Relaxed structures from a DFT study of these cases:
- an As dangling bond (backed by two Ga) near the interface of Al2O3 on As-terminated GaAs(001)
- an As dangling bond (backed by two Ga) with added Cl near the interface of Al2O3 on As-terminated GaAs(001)

They can include metastable forms and reference structures, such as a clean host or a free molecule. Learned potentials proposed many of the starting structures, and made any amorphous part.

A periodic cell (Al56As56ClGa48H3O78), relaxed in r2SCAN:
242
Lattice="11.3358 0 0 0 11.3358 0 -0.0883 -0.3394 31.3893" pbc="T T T"
As 9.624 3.459 0.057
As 3.64 3.52 0.268
As 1.127 6.523 0.276
As 7.541 7.295 0.306
As 0.874 0.39 0.383
H 0.062 5.466 0.516
As 10.325 10.011 0.551
As 4.859 10.14 0.739
As 6.569 0.576 0.921
Ga 8.58 5.271 1.402
Ga 11.17 2.506 1.622
Ga 2.711 5.26 1.696
Ga 5.386 2.667 1.754
Ga 0.041 8.059 1.815
Ga 5.903 8.165 1.875
Ga 2.762 11.007 1.888
Ga 8.583 10.927 2.081
As 7.083 3.956 3.009
As 4.248 6.724 3.051
As 9.849 6.665 3.126
As 1.327 3.834 3.155
As 9.95 1.146 3.295
As 4.136 1.151 3.287
As 1.45 9.471 3.254
As 7.154 9.52 3.45
Ga 5.661 5.312 4.499
Ga 8.427 2.555 4.578
Ga 11.284 5.279 4.56
Ga 2.881 8.056 4.617
Ga 0.015 10.958 4.636
Ga 2.725 2.53 4.684
Ga 8.559 8.028 4.719
Ga 5.621 11.02 4.662
As 7.076 1.092 6.027
As 4.243 3.932 6.001
As 9.874 3.905 6.032
As 1.414 6.662 6.001
As 7.043 6.663 6.048
As 4.234 9.54 6.037
As 1.391 1.038 6.081
As 9.953 9.528 6.057
Ga 5.647 2.499 7.421
Ga 0.037 8.105 7.435
Ga 5.66 8.133 7.449
Ga 8.502 10.968 7.437
Ga 11.29 2.463 7.451
Ga 2.829 5.3 7.461
Ga 8.472 5.283 7.473
Ga 2.828 10.957 7.472
As 4.264 1.062 8.847
As 9.922 6.713 8.842
As 9.908 1.039 8.883
As 1.404 3.864 8.864
As 7.063 3.864 8.875
As 4.241 6.73 8.879
As 1.421 9.517 8.869
As 7.084 9.546 8.862
Ga 2.849 2.46 10.278
Ga 8.483 2.455 10.292
Ga -0.021 5.291 10.269
Ga 5.665 5.301 10.272
Ga 2.825 8.132 10.312
Ga 8.508 8.111 10.269
Ga 0.005 10.927 10.275
Ga 5.682 10.993 10.276
As 1.463 0.992 11.664
As 7.104 1.042 11.73
As 4.258 3.908 11.697
As 9.87 3.912 11.695
As 1.405 6.679 11.703
As 7.117 6.666 11.698
As 9.903 9.522 11.695
As 4.251 9.583 11.685
Ga 0 2.437 12.954
Ga 5.682 8.127 13.006
Ga 5.726 2.542 13.103
Ga 2.827 5.289 13.15
Ga 11.282 8.061 13.094
Ga 8.463 5.262 13.245
Ga 8.524 10.937 13.151
Ga 2.891 10.988 13.187
As 9.987 1.092 14.435
As 1.391 3.75 14.422
As 4.357 1.168 14.542
As 4.311 6.78 14.488
As 1.377 9.473 14.472
As 7.04 9.471 14.494
As 9.925 6.694 14.643
As 7.065 3.828 14.718
Ga 0.119 11.058 15.826
Ga 11.248 5.011 15.899
Ga 2.859 8.167 15.909
Ga 5.799 11.045 15.91
Ga 2.842 2.503 15.993
Ga 5.498 5.279 16.045
Ga 8.435 8.122 16.017
Ga 8.633 2.358 16.082
As 1.912 6.077 16.982
As 9.544 10.06 17.091
As 3.752 10.198 17.14
As 7.693 0.4 17.42
As 1.868 0.607 17.363
As 10.164 3.585 17.507
As 3.68 4.374 17.459
As 7.043 6.674 17.511
Cl 6.57 3.002 18.22
H 1.414 6.338 18.388
Al 8.677 5.169 18.618
Al 10.029 9.879 19.433
Al 4.26 10.316 19.5
O 9.744 6.13 19.67
Al 6.378 7.415 19.73
O 10.892 8.368 19.916
O 5.067 8.777 20.02
O 5.337 0.363 20.058
O 8.433 10.133 20.147
O 8.206 4.405 20.24
O 2.211 7.53 20.224
O 2.586 10.353 20.174
Al 7.294 0.132 20.3
O 2.691 2.01 20.267
Al 1.466 0.605 20.438
Al 1.19 9.115 20.381
O 0.07 10.686 20.362
O 8.259 1.618 20.532
O 5.098 6.304 20.457
Al 4.402 1.833 20.606
O 0.241 1.986 20.612
Al 7.143 3.081 20.559
O 5.325 3.325 20.575
O 0.335 4.662 20.626
Al 3.92 7.607 20.697
O 2.802 4.734 20.831
Al 1.514 5.952 20.793
O 7.736 7.76 20.788
Al 1.508 3.302 20.945
Al 9.587 7.435 20.892
Al 9.874 4.782 20.951
Al 4.536 4.776 21.201
Al 9.961 1.698 21.289
Al 7.868 9.233 21.881
O 9.724 3.294 22.09
O 9.611 8.906 22.147
O 7.191 10.915 22.107
O 9.741 6.099 22.173
O 1.052 9.09 22.156
O 1.749 0.624 22.298
O 4.349 1.701 22.374
O 3.741 7.74 22.435
Al 10.919 10.135 22.409
O 10.136 0.412 22.481
O 6.97 2.898 22.484
O 1.301 6.405 22.517
O 1.47 3.463 22.894
O 4.815 4.612 22.904
O 4.132 10.25 22.95
Al 3.381 0.391 23.049
Al 2.053 7.945 23.021
O 6.67 8.524 23.172
Al 8.495 3.089 23.34
Al 4.928 8.815 23.271
Al 5.437 2.657 23.398
Al 1.326 1.818 23.576
Al 7.487 0.252 23.731
Al 1.292 5.081 23.701
Al 9.509 5.946 23.89
O 8.61 1.58 24.188
O 11.182 10.349 24.203
O 8.447 4.523 24.337
O 5.991 0.94 24.358
Al 10.017 0.441 24.52
O 2.707 1.132 24.516
O 8.735 7.406 24.465
O 8.634 10.437 24.548
O -0.054 1.814 24.614
Al 4.585 5.08 24.626
O 11.074 5.374 24.642
O 2.728 5.627 24.609
O 2.042 8.517 24.675
Al 6.729 7.672 24.831
O 4.964 3.331 24.942
O 4.91 8.241 24.94
O 6.269 5.95 25.063
Al 9.099 8.913 25.338
Al 0.76 9.544 25.417
Al 7.486 4.883 25.832
Al 3.473 9.001 25.811
Al 5.597 0.367 25.988
O 4.229 10.597 25.953
Al 2.836 0.552 26.201
O 7.556 8.54 26.268
O 10.708 8.763 26.297
Al -0.037 1.993 26.391
Al 2.704 6.028 26.396
O 1.886 10.361 26.428
O 10.276 0.529 26.507
O 4.122 5.029 26.498
Al 10.802 5.116 26.462
O 8.981 5.61 26.608
Al 4.723 3.377 26.718
O 4.445 1.516 26.838
O 1.687 1.882 26.828
O 6.969 0.061 26.932
O 10.602 3.472 26.976
O 6.545 3.828 26.965
O 1.102 5.619 26.972
O 3.147 7.682 26.97
Al 7.695 8.401 27.992
Al 11.097 8.687 28.114
Al 10.31 0.322 28.278
O 3.745 3.15 28.424
Al 8.82 5.652 28.39
O 7.406 6.733 28.485
Al 6.925 0.138 28.648
Al 1.707 2.363 28.573
O 9.388 8.601 28.625
Al 4.43 1.398 28.749
O 11.186 1.774 28.742
Al 6.801 3.568 28.736
O 10.528 5.515 28.706
O 1.024 7.625 28.691
O 0.173 10.344 28.671
Al 2.946 7.708 28.765
O 8.47 4.017 28.885
Al 1.023 5.741 28.909
O 5.125 -0.239 29
O 6.223 1.928 28.997
O 8.784 0.011 29.119
O 2.645 0.889 29.065
Al 10.527 3.542 29.077
O 2.894 5.896 29.066
O 1.052 3.899 29.154
O 7.086 9.529 29.231
O 4.83 7.783 29.294
O 5.65 4.858 29.395
O 2.935 9.428 29.378
Al 1.738 10.742 29.549
Al 3.892 4.489 29.626
Al 6.096 6.565 29.739
Al 4.755 9.542 29.737
Al 8.782 9.725 29.963
H 6.86 0.402 30.855

A periodic cell (Al56As56ClGa48H3O78), relaxed in r2SCAN:
242
Lattice="11.3358 0 0 0 11.3358 0 -0.0883 -0.3394 31.3893" pbc="T T T"
As 9.629 3.459 0.057
As 3.633 3.533 0.274
As 1.126 6.535 0.278
As 7.532 7.294 0.326
As 0.871 0.4 0.381
H 0.057 5.479 0.507
As 10.323 10.022 0.56
As 4.85 10.151 0.739
As 6.558 0.588 0.924
Ga 8.569 5.271 1.407
Ga 11.158 2.514 1.637
Ga 2.699 5.272 1.701
Ga 5.37 2.676 1.761
Ga 0.029 8.065 1.819
Ga 5.886 8.172 1.88
Ga 2.747 11.015 1.892
Ga 8.566 10.938 2.082
As 7.06 3.968 3.015
As 4.223 6.741 3.059
As 9.827 6.677 3.128
As 1.307 3.851 3.161
As 4.112 1.164 3.29
As 9.924 1.158 3.302
As 1.426 9.486 3.26
As 7.131 9.535 3.452
Ga 5.632 5.326 4.504
Ga 8.396 2.567 4.584
Ga 11.255 5.293 4.564
Ga 2.85 8.07 4.625
Ga 11.319 10.97 4.643
Ga 2.695 2.541 4.689
Ga 8.529 8.041 4.722
Ga 5.591 11.032 4.665
As 7.033 1.113 6.032
As 9.834 3.926 6.034
As 4.202 3.953 6.005
As 1.372 6.684 6.006
As 4.194 9.562 6.041
As 1.35 1.059 6.086
As 7.004 6.684 6.051
As 9.911 9.548 6.063
Ga 5.597 2.517 7.426
Ga -0.01 8.125 7.442
Ga 8.453 10.988 7.442
Ga 11.241 2.484 7.456
Ga 2.78 5.32 7.465
Ga 8.426 5.302 7.477
Ga 5.614 8.152 7.452
Ga 2.782 10.977 7.478
As 9.865 6.74 8.848
As 4.207 1.089 8.855
As 9.847 1.068 8.887
As 1.343 3.895 8.869
As 7.005 3.889 8.877
As 4.183 6.757 8.88
As 1.367 9.544 8.873
As 7.026 9.573 8.866
Ga 2.781 2.49 10.281
Ga 8.414 2.481 10.299
Ga 5.6 5.325 10.272
Ga 11.248 5.318 10.28
Ga 8.443 8.136 10.273
Ga 2.765 8.159 10.317
Ga 5.618 11.016 10.284
Ga 11.276 10.955 10.274
As 1.38 1.032 11.661
As 7.03 1.071 11.74
As 4.188 3.94 11.698
As 9.782 3.951 11.704
As 1.339 6.711 11.707
As 7.038 6.698 11.699
As 4.18 9.615 11.695
As 9.832 9.556 11.692
Ga 11.245 2.475 12.954
Ga 5.608 8.155 13.018
Ga 5.631 2.558 13.111
Ga 11.21 8.098 13.088
Ga 2.757 5.319 13.155
Ga 2.808 11.035 13.178
Ga 8.449 10.962 13.157
Ga 8.363 5.3 13.259
As 9.896 1.129 14.444
As 1.304 3.788 14.41
As 4.227 6.822 14.504
As 1.287 9.533 14.456
As 6.959 9.507 14.506
As 4.247 1.205 14.55
As 9.83 6.746 14.632
As 6.946 3.86 14.739
Ga 0.04 11.104 15.841
Ga 11.158 5.069 15.861
Ga 2.765 8.239 15.892
Ga 5.7 11.081 15.913
Ga 2.726 2.546 16.019
Ga 8.367 8.179 16.03
Ga 8.515 2.382 16.069
Ga 5.369 5.303 16.075
As 1.761 6.207 16.946
As 9.461 10.146 17.119
As 3.687 10.209 17.153
As 7.566 0.457 17.448
As 1.791 0.617 17.383
As 10.113 3.576 17.456
As 3.483 4.466 17.469
As 7.024 6.644 17.519
Cl 5.02 2.053 18.064
H 1.223 6.501 18.328
Al 8.727 5.193 18.591
Al 10.035 9.89 19.445
Al 4.297 10.269 19.512
O 9.783 6.112 19.669
Al 6.417 7.396 19.74
O 10.91 8.368 19.882
O 5.091 8.721 19.997
O 5.413 0.2 20.185
O 8.258 4.325 20.159
O 2.251 7.488 20.211
O 8.442 10.132 20.176
O 2.608 10.319 20.161
Al 4.528 1.853 20.33
O 2.74 1.996 20.258
Al 7.278 0.096 20.403
Al 1.513 0.591 20.415
Al 1.22 9.087 20.364
O 0.088 10.672 20.391
O 5.557 3.347 20.514
O 5.158 6.272 20.474
O 8.252 1.596 20.592
O 0.273 1.97 20.616
O 0.397 4.63 20.61
Al 3.958 7.557 20.693
O 2.885 4.693 20.836
Al 1.589 5.907 20.79
O 7.784 7.74 20.792
Al 7.288 3.096 20.865
Al 1.578 3.264 20.939
Al 9.935 4.755 20.923
Al 9.632 7.423 20.888
Al 4.631 4.726 21.185
Al 10.004 1.665 21.302
Al 7.92 9.204 21.909
O 9.726 3.272 22.089
O 9.665 8.88 22.144
O 1.089 9.051 22.139
O 4.463 1.729 22.234
O 9.779 6.063 22.156
O 7.267 10.884 22.191
O 1.811 0.614 22.273
O 3.784 7.733 22.428
Al 10.973 10.123 22.391
O 10.169 0.394 22.501
O 1.357 6.373 22.506
O 7.056 2.932 22.64
Al 3.489 0.432 22.946
O 1.517 3.444 22.886
O 4.88 4.573 22.895
Al 2.096 7.922 23.009
O 4.184 10.254 22.956
O 6.709 8.489 23.173
Al 4.967 8.811 23.265
Al 5.449 2.632 23.405
Al 8.612 3.064 23.454
Al 1.403 1.793 23.563
Al 1.351 5.058 23.696
Al 7.549 0.227 23.802
Al 9.575 5.944 23.882
O 11.248 10.325 24.186
O 8.685 1.546 24.264
O 6.033 0.939 24.364
O 8.544 4.523 24.389
Al 10.094 0.402 24.539
O 2.821 1.143 24.463
O 8.79 7.391 24.46
O 0.021 1.787 24.602
Al 4.63 5.06 24.618
O 11.136 5.373 24.634
O 2.783 5.605 24.603
O 8.702 10.406 24.587
O 2.085 8.479 24.668
Al 6.758 7.656 24.832
O 4.961 3.31 24.944
O 4.948 8.227 24.935
O 6.32 5.929 25.054
Al 9.147 8.877 25.359
Al 0.811 9.515 25.402
Al 3.513 8.998 25.804
Al 7.544 4.894 25.855
Al 5.637 0.365 25.993
O 4.285 10.584 25.955
Al 2.895 0.545 26.152
O 7.595 8.506 26.274
O 10.762 8.745 26.297
Al 0.025 1.986 26.38
Al 2.75 6.026 26.389
O 1.942 10.355 26.386
O 10.349 0.514 26.501
O 4.172 5.033 26.503
Al 10.851 5.111 26.453
O 9.038 5.628 26.632
Al 4.756 3.374 26.718
O 4.488 1.509 26.839
O 1.749 1.867 26.811
O 7.018 0.057 26.922
O 10.653 3.465 26.947
O 6.585 3.823 26.959
O 1.147 5.617 26.972
O 3.185 7.68 26.968
Al 7.735 8.386 28.001
Al 11.143 8.681 28.112
Al 10.362 0.322 28.27
O 3.776 3.141 28.425
Al 8.87 5.645 28.412
O 7.449 6.722 28.507
Al 6.967 0.13 28.639
Al 1.766 2.361 28.56
O 9.432 8.596 28.622
Al 4.467 1.384 28.742
O 11.236 1.776 28.728
Al 6.838 3.56 28.732
O 10.574 5.494 28.734
O 1.063 7.617 28.691
O 0.218 10.339 28.665
Al 2.981 7.705 28.762
O 8.508 4.006 28.878
Al 1.066 5.735 28.913
O 5.166 -0.251 28.989
O 6.258 1.92 28.991
O 8.832 0.017 29.105
O 2.686 0.885 29.079
Al 10.579 3.535 29.095
O 2.932 5.895 29.075
O 1.102 3.891 29.153
O 7.139 9.532 29.227
O 4.866 7.786 29.289
O 5.681 4.846 29.393
O 2.962 9.426 29.377
Al 3.922 4.482 29.63
Al 1.771 10.744 29.559
Al 6.121 6.556 29.744
Al 4.775 9.542 29.738
Al 8.83 9.736 29.949
H 6.852 0.412 30.858

A periodic cell (Al56As56ClGa48H3O78, charge +1, net moment 1 μB), relaxed in r2SCAN:
242
Lattice="11.3358 0 0 0 11.3358 0 -0.0883 -0.3394 31.3893" pbc="T T T"
As 10.127 3.99 0.198
As 3.598 3.545 0.277
As 1.206 6.618 0.284
As 7.495 7.318 0.346
As 0.852 0.395 0.385
H 11.231 5.147 0.375
As 10.303 10.018 0.569
As 4.818 10.148 0.741
As 6.521 0.575 0.933
Ga 8.474 5.391 1.568
Ga 11.266 2.467 1.732
Ga 2.697 5.293 1.713
Ga 5.321 2.665 1.761
Ga 0.03 8.062 1.826
Ga 5.849 8.188 1.905
Ga 2.729 11.016 1.91
Ga 8.537 10.921 2.086
As 7.023 3.949 3.028
As 4.206 6.752 3.084
As 1.338 3.872 3.214
As 9.836 6.714 3.188
As 4.095 1.163 3.31
As 9.884 1.169 3.292
As 1.41 9.49 3.275
As 7.111 9.538 3.472
Ga 5.618 5.344 4.53
Ga 8.385 2.58 4.613
Ga 11.25 5.293 4.61
Ga 11.31 10.987 4.648
Ga 2.713 2.549 4.735
Ga 2.836 8.082 4.652
Ga 5.58 11.04 4.688
Ga 8.518 8.075 4.767
As 7.024 1.12 6.047
As 4.21 3.965 6.034
As 1.365 6.694 6.028
As 1.337 1.07 6.097
As 9.822 3.93 6.058
As 6.999 6.692 6.068
As 4.183 9.57 6.058
As 9.907 9.579 6.083
Ga 5.596 2.524 7.455
Ga 11.233 2.487 7.481
Ga 2.774 5.328 7.49
Ga 8.415 5.31 7.503
Ga -0.02 8.139 7.462
Ga 5.602 8.158 7.472
Ga 2.769 10.984 7.495
Ga 8.444 11.002 7.47
As 4.196 1.094 8.865
As 9.839 1.077 8.908
As 1.335 3.9 8.882
As 7.001 3.896 8.897
As 9.856 6.75 8.859
As 4.176 6.763 8.896
As 1.359 9.551 8.887
As 7.017 9.578 8.878
Ga 2.773 2.494 10.298
Ga 8.407 2.488 10.322
Ga 5.591 5.33 10.291
Ga 11.24 5.325 10.294
Ga 8.432 8.141 10.289
Ga 2.757 8.164 10.334
Ga 5.607 11.02 10.297
Ga 11.268 10.959 10.293
As 1.373 1.035 11.672
As 7.021 1.073 11.749
As 4.18 3.942 11.708
As 9.776 3.958 11.715
As 1.332 6.714 11.716
As 7.031 6.701 11.71
As 4.172 9.619 11.704
As 9.823 9.558 11.702
Ga 11.238 2.479 12.965
Ga 5.599 8.157 13.027
Ga 5.622 2.56 13.121
Ga 11.201 8.099 13.098
Ga 2.749 5.321 13.166
Ga 2.8 11.037 13.19
Ga 8.44 10.964 13.166
Ga 8.356 5.302 13.273
As 9.888 1.13 14.447
As 1.299 3.788 14.417
As 4.218 6.822 14.508
As 1.279 9.533 14.46
As 6.952 9.508 14.509
As 4.24 1.207 14.557
As 9.825 6.746 14.638
As 6.938 3.859 14.745
Ga 0.032 11.105 15.842
Ga 11.152 5.066 15.867
Ga 2.754 8.236 15.897
Ga 5.691 11.079 15.917
Ga 2.719 2.546 16.028
Ga 8.36 8.178 16.032
Ga 8.508 2.38 16.075
Ga 5.36 5.303 16.077
As 1.753 6.204 16.951
As 9.455 10.145 17.114
As 3.678 10.205 17.149
As 7.559 0.452 17.45
As 1.783 0.614 17.386
As 10.11 3.569 17.458
As 3.478 4.466 17.473
As 7.017 6.643 17.511
Cl 5.019 2.051 18.052
H 1.214 6.503 18.332
Al 8.72 5.19 18.578
Al 10.038 9.886 19.435
Al 4.296 10.263 19.503
O 9.78 6.11 19.651
Al 6.416 7.391 19.732
O 10.913 8.364 19.874
O 5.092 8.717 19.993
O 8.253 4.324 20.148
O 5.41 0.194 20.175
O 2.741 1.992 20.248
O 2.254 7.487 20.205
O 8.446 10.127 20.171
O 2.609 10.316 20.156
Al 4.527 1.845 20.317
Al 7.278 0.091 20.381
Al 1.514 0.586 20.4
Al 1.223 9.083 20.356
O 0.086 10.667 20.389
O 5.554 3.338 20.504
O 5.16 6.266 20.468
O 8.254 1.591 20.58
O 0.274 1.965 20.606
O 0.396 4.628 20.597
Al 3.961 7.551 20.686
Al 7.286 3.09 20.848
O 2.882 4.691 20.827
Al 1.588 5.905 20.773
O 7.784 7.736 20.783
Al 1.577 3.261 20.92
Al 9.934 4.75 20.901
Al 9.631 7.42 20.87
Al 4.628 4.718 21.169
Al 10.004 1.66 21.287
Al 7.922 9.203 21.894
O 9.727 3.268 22.074
O 9.779 6.059 22.136
O 9.665 8.874 22.139
O 1.091 9.05 22.132
O 4.461 1.718 22.226
O 7.263 10.88 22.177
O 1.81 0.607 22.264
O 3.789 7.726 22.422
Al 10.973 10.118 22.374
O 10.169 0.393 22.495
O 1.358 6.372 22.493
O 7.054 2.924 22.625
Al 3.485 0.425 22.937
O 1.516 3.439 22.873
O 4.874 4.555 22.882
Al 2.099 7.921 22.997
O 4.17 10.244 22.982
O 6.713 8.486 23.169
Al 4.97 8.804 23.257
Al 5.446 2.632 23.385
Al 8.611 3.056 23.433
Al 1.401 1.789 23.544
Al 1.354 5.053 23.671
Al 7.543 0.223 23.785
Al 9.57 5.938 23.853
O 11.242 10.318 24.177
O 8.68 1.542 24.253
O 6.03 0.928 24.358
O 8.545 4.515 24.372
Al 10.088 0.396 24.51
O 2.816 1.142 24.457
O 8.79 7.376 24.46
O 0.019 1.784 24.589
Al 4.629 5.051 24.6
O 11.132 5.363 24.611
O 2.784 5.595 24.588
O 8.695 10.403 24.58
O 2.086 8.467 24.663
Al 6.758 7.65 24.823
O 4.982 3.307 24.937
O 4.951 8.22 24.931
O 6.314 5.922 25.042
Al 9.146 8.872 25.344
Al 0.811 9.507 25.386
Al 7.537 4.883 25.827
Al 3.517 8.987 25.792
Al 5.636 0.354 25.982
O 4.278 10.577 25.965
Al 2.89 0.532 26.139
O 7.601 8.49 26.274
O 10.761 8.738 26.289
Al 0.029 1.973 26.355
Al 10.847 5.116 26.411
Al 2.749 6.024 26.365
O 1.929 10.351 26.382
O 10.343 0.518 26.499
O 4.163 5.02 26.499
O 9.027 5.595 26.63
Al 4.76 3.366 26.704
O 4.491 1.505 26.837
O 1.743 1.854 26.814
O 7.014 0.048 26.922
O 10.667 3.465 26.944
O 1.14 5.62 26.948
O 6.595 3.822 26.959
O 3.184 7.672 26.965
Al 7.743 8.371 27.998
Al 11.144 8.68 28.098
Al 10.354 0.32 28.262
O 3.771 3.129 28.429
Al 8.863 5.615 28.405
O 7.462 6.706 28.528
Al 6.964 0.111 28.634
Al 1.789 2.36 28.553
O 9.438 8.595 28.62
Al 4.47 1.373 28.733
O 11.21 1.779 28.745
Al 6.847 3.546 28.719
O 10.571 5.486 28.713
O 1.057 7.607 28.686
O 0.212 10.339 28.667
Al 2.976 7.696 28.759
Al 10.591 3.536 28.94
O 8.539 3.954 28.904
Al 1.065 5.729 28.872
O 5.166 -0.261 28.995
O 6.265 1.911 28.999
O 8.828 0.027 29.119
O 2.686 0.88 29.086
O 1.099 3.89 29.11
O 2.925 5.885 29.075
O 7.146 9.522 29.224
O 4.864 7.777 29.293
O 5.692 4.831 29.398
O 2.954 9.419 29.374
Al 1.767 10.74 29.549
Al 3.924 4.475 29.626
Al 6.116 6.546 29.747
Al 4.763 9.533 29.737
Al 8.835 9.734 29.941
H 6.813 0.393 30.864

A periodic cell (Al56As56ClGa48H3O78), relaxed in r2SCAN:
242
Lattice="11.3358 0 0 0 11.3358 0 -0.0883 -0.3394 31.3893" pbc="T T T"
As 9.579 3.434 0.184
As 3.63 3.543 0.281
As 1.145 6.558 0.305
As 7.519 7.296 0.343
As 0.862 0.408 0.395
H 0.075 5.502 0.526
As 10.312 10.031 0.564
As 4.843 10.155 0.742
As 6.551 0.593 0.93
Ga 8.54 5.298 1.468
Ga 11.168 2.503 1.707
Ga 2.706 5.278 1.719
Ga 5.363 2.683 1.768
Ga 0.025 8.076 1.836
Ga 5.875 8.177 1.891
Ga 2.742 11.02 1.901
Ga 8.558 10.941 2.088
As 7.044 3.968 3.046
As 4.22 6.745 3.079
As 1.316 3.86 3.187
As 9.825 6.692 3.154
As 9.914 1.143 3.336
As 4.108 1.168 3.3
As 1.421 9.494 3.275
As 7.123 9.54 3.462
Ga 5.621 5.329 4.528
Ga 8.388 2.566 4.605
Ga 11.251 5.297 4.583
Ga 2.843 8.074 4.638
Ga 2.696 2.539 4.708
Ga 8.519 8.05 4.739
Ga 5.585 11.035 4.675
Ga 11.315 10.964 4.669
As 7.025 1.111 6.047
As 9.829 3.927 6.048
As 4.196 3.953 6.025
As 1.368 6.687 6.021
As 1.346 1.06 6.102
As 6.999 6.687 6.067
As 9.904 9.547 6.084
As 4.189 9.565 6.052
Ga 5.592 2.517 7.441
Ga 11.237 2.485 7.468
Ga 2.773 5.321 7.479
Ga 8.421 5.303 7.489
Ga -0.016 8.123 7.458
Ga 5.608 8.155 7.463
Ga 2.779 10.977 7.49
Ga 8.446 10.989 7.457
As 4.202 1.088 8.867
As 9.843 1.069 8.897
As 1.337 3.895 8.881
As 7.001 3.889 8.887
As 9.86 6.738 8.86
As 4.179 6.758 8.889
As 1.363 9.544 8.882
As 7.021 9.572 8.877
Ga 2.777 2.489 10.29
Ga 8.41 2.481 10.307
Ga 5.596 5.325 10.279
Ga 11.244 5.317 10.29
Ga 8.438 8.135 10.282
Ga 2.761 8.159 10.325
Ga 5.614 11.015 10.292
Ga 11.272 10.954 10.281
As 1.376 1.03 11.667
As 7.027 1.069 11.745
As 4.184 3.939 11.703
As 9.777 3.95 11.711
As 1.336 6.71 11.713
As 7.033 6.696 11.706
As 4.175 9.614 11.701
As 9.829 9.553 11.697
Ga 11.241 2.473 12.957
Ga 5.603 8.153 13.021
Ga 5.628 2.558 13.113
Ga 11.208 8.096 13.092
Ga 2.753 5.318 13.158
Ga 2.805 11.034 13.183
Ga 8.446 10.96 13.159
Ga 8.359 5.298 13.264
As 9.893 1.126 14.443
As 1.302 3.785 14.411
As 4.222 6.82 14.506
As 1.284 9.531 14.458
As 6.957 9.505 14.505
As 4.245 1.206 14.55
As 9.828 6.742 14.632
As 6.943 3.857 14.74
Ga 0.037 11.104 15.839
Ga 11.155 5.063 15.859
Ga 2.76 8.237 15.895
Ga 5.698 11.08 15.909
Ga 2.724 2.544 16.018
Ga 8.365 8.176 16.026
Ga 8.511 2.376 16.067
Ga 5.364 5.299 16.071
As 1.756 6.201 16.945
As 9.458 10.144 17.11
As 3.687 10.21 17.145
As 7.564 0.453 17.445
As 1.789 0.616 17.381
As 10.113 3.565 17.451
As 3.481 4.463 17.467
As 7.021 6.637 17.507
Cl 5.035 2.064 18.058
H 1.212 6.493 18.326
Al 8.724 5.184 18.575
Al 10.039 9.893 19.431
Al 4.304 10.272 19.5
O 9.787 6.107 19.641
Al 6.416 7.394 19.723
O 10.912 8.366 19.861
O 5.098 8.722 19.98
O 8.262 4.323 20.147
O 2.617 10.314 20.145
O 5.416 0.204 20.177
O 2.749 1.997 20.243
O 2.261 7.49 20.185
O 8.448 10.135 20.169
Al 4.536 1.86 20.324
Al 1.226 9.084 20.34
Al 7.281 0.095 20.4
Al 1.526 0.585 20.402
O 0.099 10.667 20.369
O 5.563 3.355 20.515
O 5.161 6.274 20.467
O 8.25 1.597 20.597
O 0.281 1.963 20.622
O 0.404 4.628 20.59
Al 3.964 7.562 20.679
O 2.893 4.691 20.818
Al 1.599 5.906 20.757
O 7.783 7.74 20.771
Al 7.293 3.101 20.869
Al 1.586 3.263 20.921
Al 9.94 4.751 20.9
Al 9.63 7.42 20.856
Al 4.634 4.731 21.186
Al 10.007 1.66 21.302
Al 7.92 9.197 21.9
O 9.731 3.273 22.081
O 9.772 6.065 22.123
O 9.664 8.862 22.124
O 1.093 9.045 22.115
O 4.476 1.738 22.229
O 7.263 10.875 22.184
O 1.845 0.599 22.253
O 3.79 7.735 22.414
Al 10.97 10.098 22.37
O 10.163 0.365 22.475
O 1.378 6.372 22.473
O 7.062 2.956 22.646
Al 3.519 0.428 22.94
O 1.533 3.443 22.866
O 4.874 4.584 22.899
O 4.213 10.251 22.946
Al 2.101 7.922 22.991
O 6.716 8.475 23.169
Al 4.975 8.8 23.26
Al 5.455 2.646 23.406
Al 1.435 1.784 23.523
Al 8.623 3.074 23.456
Al 1.368 5.063 23.661
Al 7.541 0.226 23.793
Al 9.575 5.963 23.845
O 8.692 1.539 24.236
O 11.227 10.28 24.166
O 6.031 0.945 24.357
O 8.566 4.538 24.392
Al 10.091 0.375 24.497
O 2.838 1.144 24.452
O 0.04 1.719 24.527
O 8.795 7.394 24.46
Al 4.635 5.069 24.63
O 11.152 5.421 24.569
O 2.773 5.602 24.608
O 2.088 8.476 24.65
O 8.689 10.401 24.579
Al 6.765 7.654 24.836
O 4.949 8.217 24.931
O 4.976 3.32 24.951
O 6.337 5.928 25.067
Al 9.15 8.88 25.362
Al 0.808 9.502 25.389
Al 3.509 8.992 25.794
Al 7.573 4.903 25.87
O 4.283 10.579 25.943
Al 5.628 0.367 25.985
Al 2.892 0.54 26.143
Al 0.028 1.976 26.283
Al 10.861 5.087 26.349
O 7.603 8.498 26.283
O 10.762 8.751 26.3
Al 2.728 6.019 26.398
O 1.94 10.347 26.369
O 10.357 0.514 26.482
O 4.165 5.04 26.503
Al 4.763 3.382 26.727
O 10.659 3.452 26.724
O 9.079 5.631 26.663
O 4.474 1.507 26.831
O 1.723 1.841 26.811
O 7.008 0.06 26.915
O 6.599 3.837 26.97
O 1.107 5.623 26.982
O 3.165 7.68 26.963
Al 7.747 8.374 28.012
Al 11.142 8.711 28.112
Al 10.344 0.371 28.256
O 3.797 3.152 28.414
Al 8.895 5.61 28.44
O 7.474 6.709 28.527
Al 6.952 0.136 28.631
Al 1.687 2.349 28.554
O 9.438 8.615 28.628
Al 4.447 1.395 28.736
Al 6.834 3.56 28.745
O 1.043 7.623 28.696
O 0.208 10.379 28.663
O 11.172 1.841 28.767
Al 2.965 7.708 28.759
O 8.507 3.981 28.929
O 10.563 5.445 28.902
Al 1.043 5.733 28.916
O 5.148 -0.247 28.986
O 6.247 1.918 28.988
O 8.818 0.04 29.095
O 2.659 0.906 29.084
O 2.914 5.896 29.059
O 1.11 3.888 29.21
O 7.138 9.536 29.224
O 4.86 7.787 29.289
Al 10.577 3.559 29.37
O 5.675 4.852 29.401
O 2.948 9.43 29.378
Al 3.911 4.485 29.622
Al 1.762 10.755 29.568
Al 6.123 6.557 29.748
Al 4.764 9.544 29.737
Al 8.831 9.763 29.939
H 6.84 0.418 30.863
